Relaxed structures from a DFT study of CH4 adsorbed on Ru(0001) precovered with 5.9 I per nm²

They can include metastable forms and reference structures, such as a clean host or a free molecule. Learned potentials proposed many of the starting structures, and made any amorphous part.

A slab (CH4I6Ru64), relaxed in rev-vdW-DF2 with the first 32 atoms held:
75
Lattice="10.8425 0 0 -5.4212 9.3898 0 0 0 25" pbc="T T F"
Ru 0 1.565 6
Ru 2.711 1.565 6
Ru 5.421 1.565 6
Ru 8.132 1.565 6
Ru -1.355 3.912 6
Ru 1.355 3.912 6
Ru 4.066 3.912 6
Ru 6.777 3.912 6
Ru -2.711 6.26 6
Ru 0 6.26 6
Ru 2.711 6.26 6
Ru 5.421 6.26 6
Ru -4.066 8.607 6
Ru -1.355 8.607 6
Ru 1.355 8.607 6
Ru 4.066 8.607 6
Ru 1.355 0.783 8.138
Ru 4.066 0.783 8.138
Ru 6.777 0.783 8.138
Ru 9.487 0.783 8.138
Ru 0 3.13 8.138
Ru 2.711 3.13 8.138
Ru 5.421 3.13 8.138
Ru 8.132 3.13 8.138
Ru -1.355 5.477 8.138
Ru 1.355 5.477 8.138
Ru 4.066 5.477 8.138
Ru 6.777 5.477 8.138
Ru -2.711 7.825 8.138
Ru 0 7.825 8.138
Ru 2.711 7.825 8.138
Ru 5.421 7.825 8.138
Ru -0.006 1.551 10.268
Ru 2.715 1.564 10.27
Ru 5.418 1.558 10.274
Ru 8.151 1.56 10.269
Ru -1.359 3.907 10.27
Ru 1.36 3.916 10.272
Ru 4.069 3.91 10.261
Ru 6.78 3.908 10.271
Ru 0.004 6.249 10.267
Ru -2.714 6.261 10.265
Ru 2.717 6.259 10.271
Ru 5.431 6.254 10.274
Ru -4.061 8.613 10.27
Ru -1.343 8.612 10.27
Ru 1.366 8.599 10.268
Ru 4.066 8.618 10.267
Ru 6.8 0.747 12.321
Ru 1.348 0.802 12.337
Ru 9.49 0.781 12.323
Ru -0.036 3.126 12.324
Ru 2.718 3.13 12.314
Ru 5.422 3.135 12.315
Ru 8.118 3.11 12.339
Ru -1.36 5.472 12.307
Ru 4.064 5.472 12.316
Ru -2.706 7.83 12.308
Ru 0.009 7.817 12.306
Ru 2.735 7.823 12.34
Ru 5.442 7.858 12.325
Ru 4.057 0.782 12.367
Ru 1.362 5.484 12.356
Ru 6.786 5.468 12.355
I 2.41 1.84 14.643
I -0.355 4.605 14.626
I -3.957 7.402 14.628
I 0.267 9.116 14.625
I 6.694 3.49 14.653
I 3.127 6.396 14.654
H 9.525 0.806 15.103
C 9.5 0.787 16.204
H 8.456 0.757 16.54
H -0.853 1.689 16.591
H 4.61 9.284 16.559

A slab (CH4I6Ru64), relaxed in rev-vdW-DF2 with the first 32 atoms held:
75
Lattice="10.8425 0 0 -5.4212 9.3898 0 0 0 25" pbc="T T F"
Ru 0 1.565 6
Ru 2.711 1.565 6
Ru 5.421 1.565 6
Ru 8.132 1.565 6
Ru -1.355 3.912 6
Ru 1.355 3.912 6
Ru 4.066 3.912 6
Ru 6.777 3.912 6
Ru -2.711 6.26 6
Ru 0 6.26 6
Ru 2.711 6.26 6
Ru 5.421 6.26 6
Ru -4.066 8.607 6
Ru -1.355 8.607 6
Ru 1.355 8.607 6
Ru 4.066 8.607 6
Ru 1.355 0.783 8.138
Ru 4.066 0.783 8.138
Ru 6.777 0.783 8.138
Ru 9.487 0.783 8.138
Ru 0 3.13 8.138
Ru 2.711 3.13 8.138
Ru 5.421 3.13 8.138
Ru 8.132 3.13 8.138
Ru -1.355 5.477 8.138
Ru 1.355 5.477 8.138
Ru 4.066 5.477 8.138
Ru 6.777 5.477 8.138
Ru -2.711 7.825 8.138
Ru 0 7.825 8.138
Ru 2.711 7.825 8.138
Ru 5.421 7.825 8.138
Ru -0.006 1.551 10.268
Ru 2.715 1.564 10.27
Ru 5.418 1.558 10.274
Ru 8.151 1.56 10.269
Ru -1.359 3.908 10.27
Ru 1.36 3.916 10.272
Ru 4.069 3.91 10.26
Ru 6.78 3.908 10.271
Ru 0.004 6.249 10.268
Ru -2.713 6.261 10.266
Ru 2.717 6.259 10.271
Ru 5.431 6.255 10.274
Ru -4.06 8.613 10.271
Ru -1.344 8.612 10.27
Ru 1.366 8.599 10.269
Ru 4.066 8.618 10.267
Ru 6.8 0.747 12.321
Ru 1.348 0.802 12.337
Ru 9.49 0.781 12.323
Ru -0.036 3.125 12.323
Ru 2.718 3.131 12.312
Ru 5.421 3.135 12.314
Ru 8.118 3.11 12.339
Ru -1.36 5.472 12.308
Ru 4.065 5.472 12.315
Ru -2.706 7.829 12.309
Ru 0.008 7.817 12.308
Ru 2.735 7.823 12.34
Ru 5.442 7.858 12.325
Ru 4.056 0.782 12.367
Ru 1.363 5.484 12.356
Ru 6.785 5.467 12.355
I 2.423 1.838 14.64
I -0.365 4.593 14.629
I -3.963 7.412 14.631
I 0.281 9.115 14.627
I 6.688 3.501 14.65
I 3.117 6.383 14.65
H 9.487 0.78 15.091
C 9.494 0.78 16.193
H -0.622 1.522 16.547
H 8.492 1.036 16.559
H 4.356 9.172 16.551

A slab (CH4I6Ru64), relaxed in rev-vdW-DF2 with the first 32 atoms held:
75
Lattice="10.8425 0 0 -5.4212 9.3898 0 0 0 25" pbc="T T F"
Ru 0 1.565 6
Ru 2.711 1.565 6
Ru 5.421 1.565 6
Ru 8.132 1.565 6
Ru -1.355 3.912 6
Ru 1.355 3.912 6
Ru 4.066 3.912 6
Ru 6.777 3.912 6
Ru -2.711 6.26 6
Ru 0 6.26 6
Ru 2.711 6.26 6
Ru 5.421 6.26 6
Ru -4.066 8.607 6
Ru -1.355 8.607 6
Ru 1.355 8.607 6
Ru 4.066 8.607 6
Ru 1.355 0.783 8.138
Ru 4.066 0.783 8.138
Ru 6.777 0.783 8.138
Ru 9.487 0.783 8.138
Ru 0 3.13 8.138
Ru 2.711 3.13 8.138
Ru 5.421 3.13 8.138
Ru 8.132 3.13 8.138
Ru -1.355 5.477 8.138
Ru 1.355 5.477 8.138
Ru 4.066 5.477 8.138
Ru 6.777 5.477 8.138
Ru -2.711 7.825 8.138
Ru 0 7.825 8.138
Ru 2.711 7.825 8.138
Ru 5.421 7.825 8.138
Ru 0.007 1.564 10.271
Ru 2.72 1.56 10.274
Ru 5.418 1.567 10.266
Ru 8.136 1.554 10.268
Ru -1.345 3.904 10.268
Ru 1.355 3.923 10.267
Ru 4.072 3.918 10.271
Ru 6.788 3.917 10.27
Ru 2.705 6.246 10.268
Ru -2.714 6.253 10.274
Ru 0.019 6.255 10.268
Ru 5.426 6.259 10.27
Ru -4.063 8.605 10.26
Ru -1.352 8.603 10.271
Ru 1.352 8.602 10.27
Ru 4.071 8.611 10.272
Ru 1.354 0.777 12.315
Ru 6.772 0.777 12.308
Ru 0.024 3.128 12.34
Ru 5.426 3.135 12.309
Ru 8.14 3.122 12.307
Ru 2.732 3.163 12.325
Ru -1.332 5.442 12.32
Ru 1.358 5.476 12.322
Ru 4.058 5.497 12.337
Ru -2.711 7.83 12.314
Ru -0.013 7.805 12.339
Ru 2.675 7.82 12.324
Ru 5.429 7.825 12.313
Ru 4.075 0.772 12.355
Ru 9.494 0.789 12.356
Ru 6.767 5.477 12.367
I 4.171 2.718 14.631
I -2.435 4.422 14.627
I 5.128 6.535 14.641
I -1.442 8.196 14.65
I 2.349 9.293 14.629
I 0.409 1.693 14.651
H 1.363 5.481 15.097
C 1.363 5.479 16.2
H 1.713 4.503 16.557
H 0.343 5.663 16.559
H 2.033 6.27 16.56

A slab (CH4I6Ru64), relaxed in rev-vdW-DF2 with the first 32 atoms held:
75
Lattice="10.8425 0 0 -5.4212 9.3898 0 0 0 25" pbc="T T F"
Ru 0 1.565 6
Ru 2.711 1.565 6
Ru 5.421 1.565 6
Ru 8.132 1.565 6
Ru -1.355 3.912 6
Ru 1.355 3.912 6
Ru 4.066 3.912 6
Ru 6.777 3.912 6
Ru -2.711 6.26 6
Ru 0 6.26 6
Ru 2.711 6.26 6
Ru 5.421 6.26 6
Ru -4.066 8.607 6
Ru -1.355 8.607 6
Ru 1.355 8.607 6
Ru 4.066 8.607 6
Ru 1.355 0.783 8.138
Ru 4.066 0.783 8.138
Ru 6.777 0.783 8.138
Ru 9.487 0.783 8.138
Ru 0 3.13 8.138
Ru 2.711 3.13 8.138
Ru 5.421 3.13 8.138
Ru 8.132 3.13 8.138
Ru -1.355 5.477 8.138
Ru 1.355 5.477 8.138
Ru 4.066 5.477 8.138
Ru 6.777 5.477 8.138
Ru -2.711 7.825 8.138
Ru 0 7.825 8.138
Ru 2.711 7.825 8.138
Ru 5.421 7.825 8.138
Ru 0.007 1.564 10.271
Ru 2.72 1.559 10.274
Ru 5.418 1.566 10.265
Ru 8.136 1.554 10.268
Ru -1.345 3.905 10.268
Ru 1.355 3.923 10.267
Ru 4.071 3.918 10.27
Ru 6.788 3.917 10.27
Ru 2.705 6.246 10.268
Ru -2.714 6.253 10.274
Ru 0.019 6.254 10.269
Ru 5.426 6.259 10.27
Ru -4.063 8.605 10.261
Ru -1.352 8.603 10.271
Ru 1.352 8.602 10.27
Ru 4.071 8.611 10.272
Ru 1.354 0.777 12.316
Ru 6.772 0.778 12.307
Ru 0.024 3.128 12.339
Ru 5.426 3.135 12.308
Ru 8.14 3.122 12.307
Ru 2.732 3.163 12.325
Ru -1.332 5.442 12.321
Ru 1.358 5.476 12.323
Ru 4.058 5.497 12.337
Ru -2.71 7.83 12.315
Ru -0.013 7.805 12.339
Ru 2.675 7.82 12.324
Ru 5.429 7.825 12.313
Ru 4.075 0.773 12.355
Ru 9.494 0.789 12.356
Ru 6.767 5.476 12.367
I 4.174 2.708 14.628
I -2.441 4.421 14.625
I 5.122 6.534 14.642
I 2.353 9.298 14.627
I 0.413 1.698 14.653
I -1.439 8.186 14.653
H 1.362 5.489 15.099
C 1.362 5.481 16.201
H 1.862 4.571 16.554
H 0.326 5.5 16.56
H 1.899 6.366 16.566

A slab (CH4I6Ru64), relaxed in rev-vdW-DF2 with the first 32 atoms held:
75
Lattice="10.8425 0 0 -5.4212 9.3898 0 0 0 25" pbc="T T F"
Ru 0 1.565 6
Ru 2.711 1.565 6
Ru 5.421 1.565 6
Ru 8.132 1.565 6
Ru -1.355 3.912 6
Ru 1.355 3.912 6
Ru 4.066 3.912 6
Ru 6.777 3.912 6
Ru -2.711 6.26 6
Ru 0 6.26 6
Ru 2.711 6.26 6
Ru 5.421 6.26 6
Ru -4.066 8.607 6
Ru -1.355 8.607 6
Ru 1.355 8.607 6
Ru 4.066 8.607 6
Ru 1.355 0.783 8.138
Ru 4.066 0.783 8.138
Ru 6.777 0.783 8.138
Ru 9.487 0.783 8.138
Ru 0 3.13 8.138
Ru 2.711 3.13 8.138
Ru 5.421 3.13 8.138
Ru 8.132 3.13 8.138
Ru -1.355 5.477 8.138
Ru 1.355 5.477 8.138
Ru 4.066 5.477 8.138
Ru 6.777 5.477 8.138
Ru -2.711 7.825 8.138
Ru 0 7.825 8.138
Ru 2.711 7.825 8.138
Ru 5.421 7.825 8.138
Ru 0 1.576 10.266
Ru 2.716 1.57 10.27
Ru 5.433 1.57 10.27
Ru 8.142 1.557 10.268
Ru -1.336 3.907 10.267
Ru 1.349 3.899 10.266
Ru 4.071 3.911 10.269
Ru 6.773 3.906 10.275
Ru -2.708 6.256 10.271
Ru -0.003 6.255 10.27
Ru 2.716 6.263 10.273
Ru 5.424 6.257 10.261
Ru -4.056 8.601 10.275
Ru -1.358 8.608 10.266
Ru 1.36 8.596 10.268
Ru 4.073 8.607 10.271
Ru 1.376 0.816 12.325
Ru 4.071 0.787 12.309
Ru 6.785 0.775 12.307
Ru 9.513 0.783 12.338
Ru 0.003 3.129 12.319
Ru 2.7 3.149 12.336
Ru 8.156 3.094 12.321
Ru -1.368 5.456 12.339
Ru 1.319 5.472 12.324
Ru 4.074 5.477 12.314
Ru 6.778 5.483 12.317
Ru -0.004 7.82 12.308
Ru 5.42 7.819 12.317
Ru 5.411 3.129 12.368
Ru -2.702 7.816 12.355
Ru 2.718 7.832 12.357
I 2.817 0.348 14.627
I 7.046 2.074 14.627
I 3.763 4.172 14.636
I 1.002 6.947 14.629
I 4.475 8.753 14.649
I -2.783 5.827 14.654
H 5.59 6.289 16.826
H 3.959 6.451 17.544
C 5.014 6.239 17.758
H 5.106 5.236 18.191
H 5.401 6.982 18.466
